Relaxed structures: amorphous SiO2/HfO2 with an oxide layer of 50% B and 50% Sn

Each slab has the added oxide between SiO2 below and HfO2 above. Learned potentials melted, quenched and relaxed it. DFT then relaxed only its middle, for up to 12 steps.

A slab (B4Hf24O110Si24Sn4), relaxed in r2SCAN:
166
Lattice="10.5 0 0 0 10.5 0 0 0 29" pbc="T T F"
O 3.967 4.629 5.119
O 3.258 1.998 5.354
O 1.226 3.705 5.41
O 4.621 7.228 5.452
Si 2.859 3.557 5.713
O 6.643 5.344 5.782
Si 5.016 5.669 5.865
O 6.356 9.007 6.116
O 9.648 1.973 6.182
O 9.304 4.615 6.162
O 8.404 7.239 6.22
O 3.869 9.921 6.17
O 8.76 9.915 6.343
Si 10.417 3.417 6.392
Si 4.815 8.59 6.386
Si 8.084 5.656 6.546
Si 3.644 0.997 6.601
Si 7.81 8.662 6.748
Si 8.967 0.831 7.131
O 5.014 1.647 7.189
O 2.965 3.715 7.325
O 4.716 5.544 7.443
O 2.458 1.23 7.743
O 7.546 1.38 7.689
O 0.539 3.223 7.911
O 4.599 8.04 7.915
O 2.336 6.853 8.099
O 8.011 5.58 8.175
Si 6.07 1.26 8.336
Si 2.073 2.758 8.277
Si 3.93 6.607 8.341
O 9.85 0.458 8.425
O 7.625 8.585 8.381
O 5.637 10.237 8.705
O 10.43 6.488 8.899
O 0.984 8.976 8.991
Si 1.236 7.389 9.193
O 9.177 3.719 9.256
Si 9.229 5.396 9.25
Si 6.578 9.177 9.468
Si 0.252 10.281 9.567
O 5.989 2.115 9.723
O 2.241 3.08 9.837
O 4.3 6.17 9.879
O 1.25 0.85 10.257
O 5.636 8.22 10.307
O 7.412 9.911 10.634
O 1.652 7.232 10.714
O 9.902 9.782 10.839
Si 9.11 3.657 10.877
O 9.066 5.339 10.916
Si 1.437 2.268 11.016
Si 5.055 6.962 11.086
Si 6.253 2.318 11.32
O 0 2.964 11.417
O 7.772 2.951 11.481
O 2.901 4.702 11.906
O 6.325 6.339 11.914
O 5.073 3.228 11.954
O 6.16 0.944 12.212
Si 7.084 10.119 12.208
O 2.527 2.184 12.257
Sn 2.317 6.462 12.346
O 4.023 7.362 12.273
Si 9.949 10.031 12.413
Si 3.586 3.435 12.589
O 0.478 0.664 12.928
O 6.563 8.76 12.929
O 8.492 10.44 12.941
O 0.01 8.667 13.062
O 0.601 6.079 13.167
Si 6.924 7.18 13.179
O 8.535 6.955 13.29
Si 10.072 7.229 13.59
O 2.595 8.877 14.115
O 3.588 3.706 14.17
Sn 1.822 0.271 14.347
O 6.305 6.689 14.577
O 3.507 1.153 15.011
B 3.382 8.308 15.091
O 10.351 7.36 15.227
O 3.313 6.943 15.273
O 6.153 0.909 15.616
O 7.216 3.018 15.595
O 1.167 1.809 15.724
B 6.098 2.241 15.787
Hf 2.86 3.078 15.886
O 1.644 4.728 16.05
O 4.175 8.958 15.969
O 0.527 9.615 15.952
O 8.726 5.269 16.123
B 0.177 8.333 16.163
Sn 6.86 6.122 16.336
O 4.955 2.812 16.394
Sn 4.54 0.276 16.599
B 3.701 6.538 16.564
Hf 0.09 5.611 16.784
O 4.777 5.672 16.75
Hf 0.65 0.702 17.303
Hf 8.184 3.236 17.275
O 0.104 7.716 17.373
O 7.096 7.705 17.484
O 10.145 3.788 17.64
O 2.737 0.69 17.658
O 9.207 1.392 17.728
O 3.022 6.999 17.662
O 6.971 4.843 17.898
O 3.192 3.31 17.981
O 5.875 10.257 18.111
O 6.604 2.476 18.338
Hf 5.087 4.096 18.336
O 10.407 9.849 18.834
O 0.068 5.866 18.96
O 0.826 1.725 19.135
Hf 6.771 8.721 19.078
Hf 10.343 7.866 19.422
Hf 2.935 1.945 19.473
Hf 10.499 3.964 19.581
O 4.453 5.484 19.581
Hf 3.461 7.104 19.628
Hf 6.037 1.219 19.732
O 7.722 0.049 19.824
O 4.241 0.522 19.823
Hf 9.489 0.908 19.752
O 8.803 2.958 20.045
O 5.032 8.254 20.003
O 4.832 2.958 20.098
O 8.489 8.144 20.098
O 1.645 8.104 20.16
O 1.742 3.573 20.287
O 3.21 1.758 21.799
O 6.707 1.76 21.798
O 10.205 1.758 21.795
O 3.209 7.008 21.798
O 6.703 7.009 21.799
O 10.208 7.007 21.795
O 3.211 4.285 21.99
O 6.704 4.286 21.992
O 10.209 4.283 21.99
O 3.21 9.535 21.991
O 6.706 9.537 21.989
O 10.207 9.535 21.99
Hf 1.46 3.169 22.278
Hf 4.957 3.168 22.282
Hf 8.456 3.17 22.279
Hf 1.458 8.421 22.276
Hf 4.958 8.418 22.28
Hf 8.457 8.421 22.279
Hf 3.21 0.504 23.382
Hf 6.708 0.506 23.381
Hf 10.209 0.508 23.379
Hf 3.209 5.755 23.381
Hf 6.707 5.754 23.383
Hf 10.209 5.755 23.378
O 1.455 7.049 23.748
O 8.459 7.046 23.749
O 1.454 1.801 23.752
O 4.962 1.799 23.758
O 8.46 1.799 23.754
O 1.461 4.607 23.805
O 4.956 4.605 23.813
O 8.457 4.605 23.805
O 4.958 7.048 23.756
O 1.46 9.859 23.803
O 4.959 9.856 23.809
O 8.457 9.857 23.805

A slab (B4Hf24O110Si24Sn4), relaxed in r2SCAN:
166
Lattice="10.5 0 0 0 10.5 0 0 0 29" pbc="T T F"
O 2.502 4.258 5.123
O 5.231 5.897 5.346
O 10.445 3.09 5.542
Si 3.899 4.96 5.773
O 7.493 2.953 5.967
O 7.966 6.501 6.002
Si 1.437 3.488 6.137
O 4.702 3.563 6.101
Si 9.06 3.06 6.482
Si 6.396 6.218 6.49
O 0.376 6.528 6.515
O 3.147 6.063 6.746
O 2.119 2.193 6.801
Si 6.14 3.351 6.85
Si 9.309 6.097 6.885
O 9.16 4.525 7.127
O 5.918 7.503 7.345
O 6.425 4.864 7.427
Si 1.668 5.991 7.436
O 9.197 1.808 7.516
O 1.319 4.409 7.496
O 5.834 2.175 7.919
O 5.696 10.062 8.084
O 3.481 0.656 8.165
O 9.209 6.753 8.334
Si 2.323 1.757 8.353
Si 6.169 8.598 8.505
Si 5.029 0.92 8.584
O 7.749 8.847 8.696
O 0.892 1.212 8.875
O 1.892 6.64 8.916
Si 9.854 1.72 8.998
O 3.087 2.932 9.234
Si 8.397 7.517 9.478
O 9.184 0.412 9.644
O 9.576 3.022 9.886
O 5.472 8.34 9.933
O 5.335 4.32 9.955
O 5.085 1.49 10.118
O 7.368 6.346 10.066
Si 4.41 2.984 10.23
Si 1.44 6.182 10.441
O 0.049 5.325 10.546
O 9.222 8.338 10.62
Si 6.245 5.385 10.83
Si 9.054 9.956 10.905
O 2.601 5.213 11.027
Si 10.248 3.825 11.116
O 1.141 3.104 11.52
O 1.278 7.404 11.491
Si 5.034 8.044 11.454
O 7.555 10.252 11.461
O 5.298 6.447 11.628
O 3.526 8.586 11.573
O 3.84 3.061 11.742
O 6.918 4.377 11.896
Si 2.483 3.893 11.979
O 10.098 10.457 12.052
O 9.338 3.768 12.453
Si 2.391 7.951 12.543
O 5.801 8.844 12.671
Si 6.98 9.9 12.907
Si 7.973 4.338 13.124
O 3.164 6.859 13.413
O 2.353 4.173 13.546
O 1.671 9.043 13.531
O 8.117 5.803 13.748
O 8.258 9.054 13.656
O 6.86 0.67 13.876
Sn 9.928 10.404 13.978
O 1.237 0.574 14.507
O 7.418 3.513 14.453
O 3.594 10.323 14.471
B 2.214 9.933 14.554
Sn 3.406 5.365 14.678
O 9.378 1.577 15.047
B 8.275 8.604 15.02
B 4.516 9.695 15.252
O 5.233 5.284 15.392
Hf 6.83 1.853 15.533
O 4.911 2.392 15.465
Hf 7.216 5.716 15.548
O 7.463 7.686 15.473
O 4.379 8.33 15.505
O 9.245 9.332 15.697
O 2.34 6.496 15.937
O 1.999 9.255 15.913
Sn 0.609 1.875 16.018
O 5.525 10.326 15.96
O 2.689 3.924 16.069
Si 2.955 7.937 16.173
Si 3.6 2.587 16.335
O 2.502 1.424 16.529
O 8.863 5.171 16.607
O 7.492 0.791 17.336
O 6.845 3.229 17.435
O 0.5 3.18 17.534
O 0.225 0.616 17.563
O 6.64 6.159 17.587
B 9.455 5.632 17.686
O 0.334 5.832 17.766
O 3.196 8.15 17.761
O 4.052 2.957 17.882
O 0.267 8.64 17.922
O 7.338 8.75 17.896
O 3.775 5.556 18.015
Hf 9.077 9.824 18.015
Sn 5.78 9.974 17.971
Hf 1.952 4.678 18.065
Hf 1.96 9.916 18.108
O 3.894 0.083 18.205
Hf 5.517 4.629 18.229
O 8.931 6.183 18.88
Hf 7.419 2.176 19.149
Hf 0.21 2.097 19.315
Hf 7.159 7.232 19.264
O 9.034 0.819 19.404
Hf 3.767 7.099 19.418
Hf 0.282 7.293 19.364
O 1.954 0.931 19.493
O 5.832 0.87 19.456
Hf 3.908 1.716 19.46
O 1.965 6.129 19.609
O 5.411 8.58 19.579
O 1.944 3.463 19.713
O 5.608 3.347 19.826
O 9.055 3.34 19.75
O 5.542 6.028 19.801
O 9.022 8.585 19.785
O 1.99 8.703 19.829
O 0.27 2.248 21.437
O 3.767 2.248 21.438
O 7.269 2.25 21.437
O 0.271 7.498 21.439
O 3.768 7.498 21.44
O 7.272 7.499 21.439
O 0.275 4.775 21.634
O 3.774 4.774 21.634
O 7.275 4.776 21.631
O 0.274 10.024 21.633
O 3.773 10.024 21.634
O 7.274 10.025 21.631
Hf 2.024 3.659 21.923
Hf 5.524 3.661 21.921
Hf 9.024 3.661 21.921
Hf 2.023 8.91 21.925
Hf 5.523 8.911 21.923
Hf 9.023 8.911 21.924
Hf 0.274 0.997 23.021
Hf 3.774 0.997 23.022
Hf 7.275 0.997 23.02
Hf 0.276 6.246 23.024
Hf 3.776 6.244 23.024
Hf 7.276 6.246 23.023
O 2.02 2.289 23.396
O 5.521 2.291 23.392
O 9.021 2.291 23.393
O 2.027 5.098 23.449
O 5.526 5.099 23.447
O 9.025 5.099 23.447
O 2.021 7.539 23.399
O 5.521 7.54 23.395
O 9.024 7.54 23.397
O 2.025 10.348 23.448
O 5.525 10.349 23.447
O 9.024 10.349 23.447

A slab (B4Hf24O110Si24Sn4), relaxed in r2SCAN:
166
Lattice="10.5 0 0 0 10.5 0 0 0 29" pbc="T T F"
O 4.016 4.548 5.306
O 1.372 5.433 5.425
O 9.2 5.596 5.378
O 5.059 8.904 5.386
O 6.581 5.103 5.512
O 3.246 7.139 5.485
O 7.426 7.683 5.551
O 7.062 10.428 5.624
O 5.934 2.507 5.669
O 8.515 2.015 5.773
O 2.529 9.743 5.764
O 0.161 3.307 5.945
Si 2.9 5.617 5.893
Si 5.436 4.038 5.977
Si 7.759 6.128 5.96
O 0.315 0.647 6.075
Si 0.003 4.905 6.099
Si 3.629 8.592 6.057
Si 6.535 8.962 6.052
Si 7.073 1.446 6.203
Si 9.963 1.967 6.475
Si 1.467 10.311 6.848
O 2.956 5.472 7.518
O 5.168 4.098 7.592
O 7.894 6.068 7.571
O 0.84 8.974 7.567
O 10.377 5.223 7.698
O 3.792 8.636 7.693
O 6.391 8.9 7.691
O 7.075 1.338 7.822
O 2.117 0.875 7.922
O 9.82 1.981 8.095
O 5.305 6.587 8.052
Si 4.356 5.309 8.317
O 4.625 1.343 8.401
Si 5.158 8.145 8.434
Si 9.157 5.873 8.55
O 9.182 9.885 8.634
Si 10.361 8.784 8.859
O 9.695 7.323 9.048
Si 3.178 1.117 9.078
Si 6.166 1.662 9.091
Si 8.881 0.858 9.247
O 6.412 3.151 9.709
O 8.635 4.883 9.688
O 4.16 5.147 9.926
O 3.188 10.254 9.907
O 7.284 0.797 9.955
O 5.094 8.345 10.013
O 2.771 2.297 10.11
O 0.744 9.073 10.185
Si 7.455 4.137 10.5
O 9.588 0.847 10.732
Si 2.023 9.728 10.904
O 0.474 3.028 10.998
O 6.515 5.256 11.151
Si 1.776 2.157 11.399
Si 4.912 5.319 11.377
Si 4.47 8.303 11.516
O 8.339 3.339 11.588
O 1.559 0.56 11.728
O 2.88 8.6 11.658
O 4.667 6.78 12.037
Si 9.869 3.411 12.114
O 4.503 4.176 12.434
O 5.308 9.402 12.354
O 4.479 1.482 12.51
Sn 8.85 0.613 12.559
O 6.967 1.036 12.635
O 2.332 2.826 12.783
Si 5.565 0.376 13.001
O 10.359 4.659 12.982
Si 3.919 2.858 13.196
O 9.887 2.201 13.274
O 0.325 8.222 13.761
O 2.649 7.363 13.859
O 8.721 9.828 13.976
B 1.455 7.855 14.37
O 5.342 0.208 14.595
O 4.137 2.874 14.777
Sn 0.186 3.816 14.755
O 8.841 4.261 15.26
O 1.452 5.22 15.312
Sn 3.598 6.716 15.418
Hf 9.84 8.996 15.425
O 0.483 0.104 15.489
O 4.932 5.352 15.738
O 1.418 7.991 15.77
Sn 6.024 9.563 15.95
O 0.875 2.405 16.02
O 7.693 8.614 16.095
B 1.089 1.012 16.236
O 6.963 3.107 16.264
B 7.989 4.088 16.269
O 4.529 8.306 16.336
Hf 4.69 3.606 16.57
O 9.632 7.249 16.78
Hf 0.918 6.309 16.921
O 2.948 6.368 17.287
O 1.85 0.807 17.379
O 6.18 0.234 17.515
O 8.142 4.65 17.544
O 3.026 3.385 17.575
O 0.224 4.559 17.623
O 9.47 9.699 17.785
O 6.253 7.242 18.148
Hf 8.203 8.044 18.087
O 9.5 2.083 18.19
Hf 1.208 2.815 18.19
Hf 7.567 2.7 18.265
Hf 4.228 7.498 18.441
O 5.739 3.8 18.455
O 2.32 8.54 18.557
O 0.642 6.843 19.024
B 1.16 8.095 19.166
Hf 2.509 0.031 19.348
Hf 9.49 0.337 19.399
O 4.169 1.092 19.419
Hf 9.698 5.062 19.358
Hf 6.41 5.49 19.371
Hf 5.889 0.082 19.497
O 8.298 6.525 19.454
O 4.529 6.04 19.63
O 0.943 1.205 19.663
O 7.552 1.265 19.667
O 4.484 9.043 19.795
O 7.787 9.233 19.761
O 0.722 3.83 19.92
O 7.966 3.946 19.892
O 0.624 9.112 19.923
O 2.595 5.061 21.528
O 6.098 5.062 21.528
O 9.596 5.061 21.527
O 2.594 10.313 21.54
O 6.097 10.312 21.538
O 9.594 10.313 21.543
O 2.596 2.533 21.727
O 6.093 2.534 21.728
O 9.594 2.534 21.729
O 2.595 7.787 21.732
O 6.094 7.786 21.731
O 9.595 7.786 21.733
Hf 0.845 3.647 22.009
Hf 4.345 3.647 22.012
Hf 7.844 3.648 22.01
Hf 0.845 8.901 22.025
Hf 4.346 8.899 22.022
Hf 7.845 8.9 22.023
Hf 2.595 1.064 23.122
Hf 6.094 1.062 23.121
Hf 9.593 1.066 23.123
Hf 2.595 6.309 23.114
Hf 6.094 6.309 23.114
Hf 9.594 6.308 23.114
O 0.845 2.209 23.539
O 4.343 2.207 23.542
O 7.843 2.209 23.54
O 0.845 5.013 23.484
O 4.346 5.013 23.485
O 7.847 5.014 23.484
O 0.845 7.453 23.543
O 4.343 7.453 23.544
O 7.843 7.454 23.543
O 0.846 10.267 23.499
O 4.349 10.265 23.496
O 7.843 10.267 23.499

A slab (B4Hf24O110Si24Sn4), relaxed in r2SCAN:
166
Lattice="10.5 0 0 0 10.5 0 0 0 29" pbc="T T F"
O 6.726 3.791 5.097
O 4.233 2.712 5.167
O 1.91 1.123 5.556
O 9.252 4.657 5.593
Si 5.255 3.833 5.782
O 4.84 5.424 5.76
O 0.233 6.815 5.91
O 0.331 9.541 5.932
Si 3.357 1.663 6.083
Si 7.985 3.82 6.125
O 4.16 0.255 6.31
O 8.288 2.269 6.443
O 8.543 8.26 6.385
Si 10.364 5.351 6.548
Si 10.164 8.204 6.545
Si 1.011 0.326 6.657
O 1.026 4.237 6.691
O 6.202 9.382 6.784
O 4.175 7.852 6.917
Si 4.406 6.244 7.126
Si 4.647 9.438 7.164
O 10.489 1.35 7.363
O 2.946 2.609 7.364
O 5.408 3.419 7.378
Si 7.622 9.087 7.438
O 7.623 4.59 7.515
O 3.037 5.492 7.517
Si 8.918 1.454 7.681
Si 2.288 4.052 7.692
O 8.337 10.475 7.775
O 1.908 10.267 7.882
O 9.9 5.67 8.08
O 10.433 8.205 8.159
O 5.475 5.844 8.335
Si 6.268 4.406 8.368
O 4.267 9.809 8.705
O 7.386 8.302 8.823
O 8.599 2.178 9.079
Si 10.288 6.881 9.086
Si 2.734 9.903 9.214
O 2.054 3.985 9.306
O 6.439 3.591 9.738
O 2.357 8.451 9.825
O 0.928 6.23 10.03
Si 7.607 2.585 10.319
O 9.325 7.418 10.272
Si 7.744 7.811 10.295
O 2.554 0.487 10.383
Si 2.07 5.147 10.421
O 3.392 6.103 10.537
O 7.009 6.434 10.704
O 7.063 1.181 10.903
Si 3.065 7.621 11.039
O 7.523 9.036 11.298
O 8.188 3.479 11.541
O 4.375 8.448 11.506
Si 2.01 0.484 11.914
O 1.811 4.568 11.903
O 0.585 10.184 11.967
Si 7.251 10.475 11.977
Sn 7.75 5.298 12.136
O 1.681 2.008 12.261
O 2.082 7.543 12.341
O 9.629 5.667 12.401
Si 4.51 9.39 12.849
O 5.835 10.339 12.75
O 8.566 0.295 12.888
Sn 0.32 7.068 12.925
O 3.16 10.336 12.885
Si 1.688 3.403 13.033
Si 10.027 10.136 13.231
O 9.729 8.551 13.506
O 6.678 6.016 13.556
O 0.317 3.646 13.853
O 2.902 3.392 14.084
O 4.68 8.402 14.101
O 0.276 0.378 14.44
B 10.199 4.637 14.542
O 0.448 5.936 14.659
Hf 5.66 6.919 14.969
O 9.019 4.479 15.139
O 1.591 8.442 15.416
O 4.213 5.727 15.581
Si 2.923 3.023 15.683
O 2.592 1.442 15.915
B 4.978 4.656 16.024
Sn 1.393 10.378 15.993
O 4.448 3.404 16.169
O 6.322 4.986 16.172
O 1.875 3.999 16.448
Sn 0.861 6.94 16.41
O 6.524 8.045 16.371
O 9.927 0.056 16.993
Hf 8.149 4.368 16.997
O 10.088 5.596 17.305
B 6.022 8.886 17.296
O 9.943 8.086 17.429
O 4.694 9.156 17.513
O 9.68 3.12 17.823
B 9.868 9.402 17.761
O 7.081 2.964 17.883
O 1.645 9.831 17.922
O 1.767 6.384 18.145
Hf 0.957 4.197 18.206
O 6.846 9.476 18.273
O 7.901 5.697 18.53
O 1.425 2.245 18.584
Hf 9.998 1.358 18.717
O 4.689 6.189 19.131
O 9.68 9.687 19.11
O 4.557 2.467 19.231
Hf 9.754 6.629 19.211
Hf 4.646 9.588 19.459
Hf 6.479 2.507 19.64
O 8.283 1.22 19.74
O 2.486 4.322 19.721
Hf 2.899 6.304 19.818
Hf 6.542 6.245 19.862
Hf 1.505 9.557 19.86
O 3.172 0.331 20.002
Hf 2.819 2.327 20.018
O 10.44 4.941 19.956
O 3.161 8.308 19.972
Hf 7.726 9.662 20.028
O 8.267 7.651 20.1
O 5.928 0.513 20.349
O 0.582 0.849 20.433
O 0.594 7.763 20.356
O 5.846 8.185 20.413
O 6.152 4.358 20.457
O 1.852 2.63 22.022
O 7.102 2.632 22.021
O 1.85 6.12 22.023
O 7.101 6.122 22.023
O 1.848 9.621 22.019
O 7.098 9.626 22.018
O 4.575 2.622 22.222
O 9.823 2.624 22.216
O 4.572 6.12 22.222
O 9.822 6.123 22.219
O 4.57 9.618 22.216
O 9.821 9.624 22.21
Hf 0.436 0.874 22.501
Hf 5.684 0.87 22.503
Hf 0.439 4.373 22.506
Hf 5.689 4.372 22.509
Hf 0.435 7.873 22.502
Hf 5.684 7.87 22.505
Hf 3.1 2.62 23.609
Hf 8.35 2.622 23.605
Hf 3.099 6.118 23.61
Hf 8.35 6.123 23.608
Hf 3.097 9.616 23.606
Hf 8.349 9.622 23.601
O 1.802 0.874 23.975
O 4.242 0.865 24.028
O 7.053 0.876 23.975
O 9.494 0.87 24.026
O 1.805 4.373 23.983
O 4.248 4.368 24.035
O 7.056 4.375 23.985
O 9.498 4.371 24.029
O 1.802 7.87 23.978
O 4.243 7.87 24.033
O 7.054 7.877 23.976
O 9.495 7.876 24.027

A slab (B4Hf24O110Si24Sn4), relaxed in r2SCAN:
166
Lattice="10.5 0 0 0 10.5 0 0 0 30" pbc="T T F"
O 2.177 1.953 5.47
O 4.917 3.121 5.732
O 10.025 1.533 5.888
O 7.594 2.522 5.984
O 1.139 9.95 5.99
O 7.888 10.375 6.117
Si 1.027 1.058 6.248
Si 3.613 2.255 6.243
O 4.228 0.771 6.417
Si 8.544 1.323 6.533
O 7.317 7.693 6.514
Si 6.32 3.353 6.569
O 6.665 4.953 6.576
O 0.892 7.412 6.729
O 9.104 5.886 6.85
O 3.289 8.769 6.868
Si 1.653 8.799 7.037
O 0.946 4.78 7.071
Si 7.343 9.203 7.117
Si 7.544 6.204 7.157
Si 0.102 6.146 7.378
Si 4.272 9.977 7.386
O 3.107 3.1 7.543
O 5.803 9.532 7.509
O 1.308 1.248 7.854
O 6.145 2.661 8.047
Si 2.081 4.221 8.078
O 8.712 1.345 8.177
O 3.034 5.487 8.434
O 8.376 9.32 8.397
O 1.35 9.315 8.579
O 7.179 6.339 8.735
O 3.615 0.023 8.771
Si 2.012 0.276 8.965
O 10.498 6.438 8.958
Si 8.544 0.18 9.301
O 1.265 3.679 9.363
Si 5.941 2.928 9.651
O 5.677 4.496 9.847
Si 6.193 6.01 9.976
Si 3.256 6.142 9.967
O 4.757 6.836 9.985
O 7.138 0.187 10.112
O 9.862 0.12 10.21
O 4.673 2.088 10.207
O 1.983 7.142 10.399
O 7.272 2.635 10.531
Si 0.362 6.743 10.489
O 2.271 0.74 10.554
Si 0.648 3.832 10.84
O 9.722 3.119 10.891
Si 3.9 0.967 11.089
O 3.256 4.964 11.075
O 4.812 10.088 11.134
O 7.205 6.222 11.226
O 9.653 7.603 11.235
O 0.315 5.351 11.281
Si 6.419 10.045 11.41
Si 8.369 2.797 11.7
O 7.217 8.686 11.755
O 1.743 3.346 11.923
Si 8.133 7.343 11.968
Sn 0.181 10.491 12.054
B 2.543 4.485 12.169
O 8.947 1.399 12.459
O 3.861 1.51 12.616
O 6.632 0.501 12.711
O 7.775 3.675 12.9
O 2.406 5.134 13.324
O 8.34 6.972 13.512
Si 7.972 0.696 13.61
O 2.425 8.732 13.939
O 5.127 4.638 13.956
B 3.789 8.791 14.144
O 4.532 9.928 14.094
Si 3.981 0.989 14.165
O 8.759 9.954 14.221
Sn 6.505 3.367 14.422
O 4.422 7.653 14.587
O 2.521 0.886 14.765
O 7.661 1.638 14.848
Sn 3.624 5.637 14.761
B 8.336 6.901 14.916
O 5.033 1.93 15.059
B 1.768 8.174 15.052
O 1.788 6.824 15.292
O 7.448 6.037 15.566
O 9.333 7.599 15.592
O 1.122 8.945 15.95
O 2.84 4.269 16.125
O 6.722 8.855 16.069
Hf 8.286 10.054 16.288
O 0.92 2.303 16.414
O 6.826 3.618 16.371
Hf 1.704 0.502 16.531
O 0.249 4.849 16.454
O 4.468 6.131 16.558
Sn 4.987 8.194 16.648
Si 1.404 3.737 16.782
Hf 0.175 6.704 16.778
O 10.112 0.161 16.994
O 3.514 9.353 17.193
Hf 5.499 2.16 17.282
Hf 6.989 5.417 17.338
O 7.008 0.779 17.362
O 3.674 1.372 17.371
O 8.803 6.24 17.941
O 1.999 6.462 17.912
Hf 3.536 4.964 18.055
O 5.289 4.01 18.237
O 5.927 7.005 18.165
O 1.937 3.819 18.339
O 8.537 9.236 18.356
O 0.648 8.379 18.614
O 1.706 0.439 18.699
O 5.454 9.373 18.79
Hf 3.731 10.483 18.923
Hf 10.248 10.473 18.955
O 5.384 1.391 19.313
Hf 7.106 10.393 19.287
O 8.773 1.236 19.507
Hf 1.905 7.12 19.808
Hf 8.594 7.059 19.798
O 3.398 8.503 19.935
O 7.148 5.784 20.036
O 3.497 5.857 19.985
Hf 5.392 7.645 19.974
O 10.339 8.532 20.005
O 0.035 5.934 20.101
O 7.155 8.483 20.414
O 3.563 3.171 20.907
O 0.1 3.107 20.965
O 7.082 3.139 20.957
O 0.198 0.558 21.126
O 3.503 0.634 21.082
O 6.979 0.626 21.211
Hf 5.335 2.166 21.332
Hf 1.824 2.171 21.432
Hf 8.827 2.163 21.373
O 1.813 6.58 21.761
O 5.315 6.579 21.755
O 8.828 6.575 21.76
Hf 0.085 5.042 21.959
Hf 3.585 5.045 21.958
Hf 7.09 5.043 21.957
O 1.818 9.15 22.438
O 8.818 9.146 22.44
O 5.324 9.151 22.426
O 1.834 4.056 22.456
O 5.335 4.059 22.455
O 8.834 4.052 22.465
Hf 0.064 10.248 22.985
Hf 3.565 10.251 22.975
Hf 7.066 10.25 22.986
O 1.824 1.086 23.14
O 5.322 1.086 23.142
O 8.825 1.082 23.158
Hf 1.821 7.482 23.566
Hf 5.322 7.487 23.561
Hf 8.824 7.478 23.568
O 0.075 6.228 23.705
O 3.575 6.231 23.698
O 7.075 6.234 23.696
O 0.07 8.668 24.286
O 3.577 8.673 24.278
O 7.064 8.671 24.286
